Relaxed structures: Fm-3m Ca(100) on P63/mmc CaIn2P2(10-12)

5 cells of Ca(100) on 1 of CaIn2P2(10-12), with [011] along [1-210]; the film is strained by +2.7% and −4.4% in the plane and +0.8% along its normal. The learned potential PET-MAD placed the film on the substrate, for up to three pairs of terminations. DFT then relaxed up to 6 Å on each side of the interface, with the rest of the substrate held and the rest of the film rigid, and the same atoms of each slab alone.

The interface (39 Ca, 28 In and 28 P atoms), relaxed in r2SCAN+rVV10:
95
Lattice="4.0356 0 0 0 18.7719 0 0 0 50.4" pbc="T T F"
P 0.005 2.647 7.665
In 4.031 7.248 8.937
P 2.013 8.862 9.07
In 0 4.469 9.335
Ca 2.023 1.635 9.413
Ca 4.029 10.947 9.555
In 0.078 17.131 9.587
P 2.01 12.934 9.892
In 4.025 14.388 10.494
P 2.019 4.11 11.013
P 0.002 0.347 11.26
In 2.016 8.629 11.729
P 4.033 10.149 12.36
Ca 0.002 2.883 12.717
In 2.017 6.033 12.713
Ca 2.014 12.28 12.731
In 2.02 18.455 12.772
P 4.034 14.369 13.168
In 2.018 15.885 13.815
P 0 5.407 14.253
P 2.018 1.653 14.504
In 0 9.946 14.942
P 2.018 11.472 15.585
In 0 0.994 16.024
Ca 2.018 4.181 16
In 0 7.367 15.977
Ca 0 13.566 16
P 2.018 15.66 16.416
In 0 17.186 17.059
P 2.018 6.708 17.497
P 0 2.954 17.748
In 2.018 11.248 18.186
P 0 12.774 18.829
Ca 0 5.482 19.244
In 2.018 8.668 19.221
Ca 2.018 14.868 19.244
In 2.018 2.296 19.267
P 0 16.962 19.659
In 2.018 18.488 20.302
P 0 8.01 20.74
P 2.018 4.255 20.991
In 0 12.549 21.43
P 2.018 14.075 22.073
In 0 3.597 22.511
Ca 2.018 6.783 22.488
In 0 9.969 22.465
Ca 0 16.169 22.488
P 2.018 18.263 22.903
In 0 1.017 23.546
P 2.018 9.311 23.984
P 0 5.557 24.235
In 2.018 13.851 24.673
P 0 15.326 25.46
Ca 0 8.116 25.629
In 2.018 4.838 25.683
In 2.017 11.292 25.68
Ca 2.018 17.39 25.841
P 0.001 0.768 26.159
In 2.018 2.313 26.791
P 0 10.615 27.165
P 2.019 6.853 27.345
In 0 15.035 28.12
Ca 2.018 9.288 28.69
In 0.002 6.266 28.845
Ca 0.002 0.124 28.921
P 2.018 16.637 28.907
In 0.001 12.116 29.325
P 2.021 2.261 29.384
In 0.004 3.807 30.327
P 0.004 8.346 30.784
Ca 2.018 14.137 30.785
Ca 2.022 6.37 31.484
Ca 2.025 10.319 31.719
Ca 2.021 17.45 31.729
Ca 2.024 2.203 32.161
Ca 0.005 8.187 34.215
Ca 0.002 15.546 34.315
Ca 0.007 4.386 34.357
Ca 0.01 11.989 34.436
Ca 0.007 0.441 34.61
Ca 2.024 2.467 37.149
Ca 2.024 6.221 37.149
Ca 2.024 9.976 37.149
Ca 2.024 13.73 37.149
Ca 2.024 17.485 37.149
Ca 0.008 0.585 39.944
Ca 0.008 4.339 39.944
Ca 0.008 8.093 39.944
Ca 0.008 11.848 39.944
Ca 0.008 15.602 39.944
Ca 2.026 2.466 42.74
Ca 2.026 6.22 42.74
Ca 2.026 9.975 42.74
Ca 2.026 13.729 42.74
Ca 2.026 17.483 42.74

The slab of P63/mmc CaIn2P2(10-12) alone (14 Ca, 28 In and 28 P atoms), relaxed in r2SCAN+rVV10:
70
Lattice="4.0356 0 0 0 18.7719 0 0 0 38.4" pbc="T T F"
P 0.005 2.647 7.614
In 4.031 7.248 8.886
P 2.013 8.862 9.02
In 0 4.469 9.284
Ca 2.023 1.635 9.362
Ca 4.029 10.947 9.505
In 0.078 17.131 9.537
P 2.01 12.934 9.841
In 4.025 14.388 10.443
P 2.019 4.11 10.962
P 0.002 0.347 11.21
In 2.016 8.629 11.678
P 4.033 10.149 12.309
Ca 0.002 2.883 12.666
In 2.017 6.033 12.663
Ca 2.014 12.28 12.681
In 2.02 18.455 12.721
P 4.034 14.369 13.117
In 2.018 15.885 13.764
P 0 5.407 14.203
P 2.018 1.653 14.454
In 0 9.946 14.892
P 2.018 11.472 15.535
Ca 2.018 4.181 15.95
In 0 7.367 15.927
Ca 0 13.566 15.95
In 0 0.994 15.973
P 2.018 15.66 16.365
In 0 17.186 17.008
P 2.018 6.708 17.446
P 0 2.954 17.697
In 2.018 11.248 18.135
P 0 12.774 18.778
In 2.018 2.296 19.216
Ca 0 5.482 19.193
In 2.018 8.668 19.17
Ca 2.018 14.868 19.193
P 0 16.962 19.608
In 2.018 18.488 20.252
P 0 8.01 20.69
P 2.018 4.255 20.941
In 0 12.549 21.379
P 2.018 14.075 22.022
Ca 2.018 6.783 22.437
In 0 9.969 22.414
Ca 0 16.169 22.437
In 0 3.597 22.46
P 2.018 18.263 22.852
In 0 1.017 23.495
P 2.018 9.311 23.933
P 0 5.557 24.184
In 2.018 13.851 24.622
P 0.009 15.341 25.3
In 1.974 11.255 25.645
In 2.016 4.93 25.714
Ca 4.016 8.101 25.707
Ca 2.044 17.449 25.711
P 0.02 0.814 26.091
In 2.038 2.329 26.715
P 4.001 10.687 27.207
P 2.001 6.884 27.407
In 0.13 15.376 27.983
In 3.049 12.78 28.548
P 2.109 16.819 28.557
Ca 0.057 0.03 28.899
Ca 1.979 9.362 28.971
In 4.018 6.487 29.072
P 2.047 2.107 29.378
In 0.027 3.71 29.428
P 4.003 8.326 30.738

The strained slab of Fm-3m Ca(100) alone (25 Ca atoms), relaxed in r2SCAN+rVV10:
25
Lattice="4.0356 0 0 0 18.7719 0 0 0 25.6" pbc="T T F"
Ca 2.035 2.467 7.26
Ca 2.081 6.224 7.26
Ca 1.956 9.978 7.255
Ca 2.072 13.728 7.257
Ca 1.998 17.478 7.253
Ca 0.001 0.591 9.973
Ca 0.033 4.35 9.975
Ca 4.033 8.107 9.972
Ca 0.002 11.859 9.973
Ca 0.016 15.61 9.975
Ca 2.03 2.477 12.756
Ca 2.03 6.231 12.756
Ca 2.03 9.986 12.756
Ca 2.03 13.74 12.756
Ca 2.03 17.495 12.756
Ca 0.013 0.595 15.551
Ca 0.013 4.349 15.551
Ca 0.013 8.103 15.551
Ca 0.013 11.858 15.551
Ca 0.013 15.612 15.551
Ca 2.031 2.476 18.346
Ca 2.031 6.23 18.346
Ca 2.031 9.985 18.346
Ca 2.031 13.739 18.346
Ca 2.031 17.493 18.346

The interface (39 Ca, 28 In and 28 P atoms), relaxed in r2SCAN+rVV10:
95
Lattice="4.0356 0 0 0 18.7719 0 0 0 48" pbc="T T F"
P 2.023 17.824 6.548
In 4.03 7.144 7.515
P 2.013 8.805 7.626
In 0 4.216 7.804
In 0.004 17.113 7.846
Ca 2.018 1.419 8.069
Ca 4.032 10.98 8.093
P 2.014 12.928 8.464
In 4.032 14.495 8.939
P 2.016 4.06 9.57
P 0.001 0.297 9.819
In 2.017 8.622 10.272
P 4.035 10.131 10.911
In 2.018 6.008 11.232
Ca 0 2.843 11.252
Ca 2.016 12.33 11.252
In 2.018 18.45 11.295
P 4.035 14.38 11.707
In 2.018 15.885 12.356
P 0 5.407 12.795
P 2.018 1.653 13.046
In 0 9.946 13.484
P 2.018 11.472 14.127
Ca 2.018 4.181 14.542
In 0 7.367 14.519
Ca 0 13.566 14.542
In 0 0.994 14.565
P 2.018 15.66 14.957
In 0 17.186 15.6
P 2.018 6.708 16.038
P 0 2.954 16.289
In 2.018 11.248 16.727
P 0 12.774 17.37
In 2.018 2.296 17.809
Ca 0 5.482 17.786
In 2.018 8.668 17.762
Ca 2.018 14.868 17.786
P 0 16.962 18.201
In 2.018 18.488 18.844
P 0 8.01 19.282
P 2.018 4.255 19.533
In 0 12.549 19.971
P 2.018 14.075 20.614
Ca 2.018 6.783 21.029
In 0 9.969 21.006
Ca 0 16.169 21.029
In 0 3.597 21.052
P 2.018 18.263 21.444
In 0 1.017 22.087
P 2.018 9.311 22.526
P 0 5.557 22.776
In 2.018 13.851 23.215
P 4.035 15.333 24.002
In 2.018 11.291 24.125
Ca 4.035 8.013 24.21
In 2.018 4.883 24.271
Ca 2.015 17.455 24.33
P 4.031 0.76 24.722
In 2.012 2.336 25.302
P 0 10.656 25.642
P 2.016 6.818 25.968
In 4.032 15.194 26.617
Ca 2.018 9.344 27.081
Ca 4.024 0.224 27.528
P 2.013 16.632 27.509
In 0.004 12.316 27.598
In 4.033 6.691 27.684
P 2.007 2.326 27.9
In 4.025 3.903 28.766
P 2.021 11.397 29.152
Ca 2.026 14.225 29.346
Ca 0.003 9.488 30.034
Ca 2.008 6.097 30.276
Ca 1.989 17.379 30.426
Ca 2.005 2.153 30.68
Ca 2.021 11.674 32.336
Ca 4.022 15.169 32.928
Ca 4.02 4.191 33.087
Ca 4.013 7.989 33.216
Ca 4.011 0.261 33.252
Ca 1.995 2.232 35.888
Ca 1.995 5.987 35.888
Ca 1.995 9.741 35.888
Ca 1.995 13.495 35.888
Ca 1.995 17.25 35.888
Ca 4.014 0.35 38.683
Ca 4.014 4.104 38.683
Ca 4.014 7.858 38.683
Ca 4.014 11.613 38.683
Ca 4.014 15.367 38.683
Ca 1.997 2.231 41.479
Ca 1.997 5.985 41.479
Ca 1.997 9.74 41.479
Ca 1.997 13.494 41.479
Ca 1.997 17.248 41.479

The slab of P63/mmc CaIn2P2(10-12) alone (14 Ca, 28 In and 28 P atoms), relaxed in r2SCAN+rVV10:
70
Lattice="4.0356 0 0 0 18.7719 0 0 0 35.84" pbc="T T F"
P 2.023 17.824 6.684
In 4.03 7.144 7.651
P 2.013 8.805 7.762
In 0 4.216 7.94
In 0.004 17.113 7.982
Ca 2.018 1.419 8.205
Ca 4.032 10.98 8.229
P 2.014 12.928 8.6
In 4.032 14.495 9.075
P 2.016 4.06 9.707
P 0.001 0.297 9.956
In 2.017 8.622 10.408
P 4.035 10.131 11.047
Ca 0 2.843 11.388
In 2.018 6.008 11.368
Ca 2.016 12.33 11.388
In 2.018 18.45 11.431
P 4.035 14.38 11.844
In 2.018 15.885 12.492
P 0 5.407 12.931
P 2.018 1.653 13.182
In 0 9.946 13.62
P 2.018 11.472 14.263
In 0 0.994 14.701
Ca 2.018 4.181 14.678
In 0 7.367 14.655
Ca 0 13.566 14.678
P 2.018 15.66 15.093
In 0 17.186 15.736
P 2.018 6.708 16.174
P 0 2.954 16.425
In 2.018 11.248 16.863
P 0 12.774 17.506
In 2.018 2.296 17.945
Ca 0 5.482 17.922
In 2.018 8.668 17.898
Ca 2.018 14.868 17.922
P 0 16.962 18.337
In 2.018 18.488 18.98
P 0 8.01 19.418
P 2.018 4.255 19.669
In 0 12.549 20.107
P 2.018 14.075 20.75
In 0 9.969 21.142
In 0 3.597 21.188
Ca 2.018 6.783 21.165
Ca 0 16.169 21.165
P 2.018 18.263 21.58
In 0 1.017 22.223
P 2.018 9.311 22.661
P 0 5.557 22.912
In 2.018 13.851 23.351
P 0 15.346 24.026
Ca 0 8.094 24.432
In 2.018 11.276 24.387
Ca 2.017 17.437 24.447
In 2.018 4.961 24.467
P 4.035 0.836 24.817
In 2.017 2.347 25.454
P 0 10.662 25.873
P 2.018 6.925 26.164
In 4.035 15.315 26.716
P 2.017 16.799 27.274
Ca 4.035 0.032 27.638
Ca 2.018 9.553 27.605
In 0 12.616 27.8
In 0 6.718 27.892
P 2.017 2.181 28.091
In 4.034 3.83 28.117
P 2.018 11.989 29.077
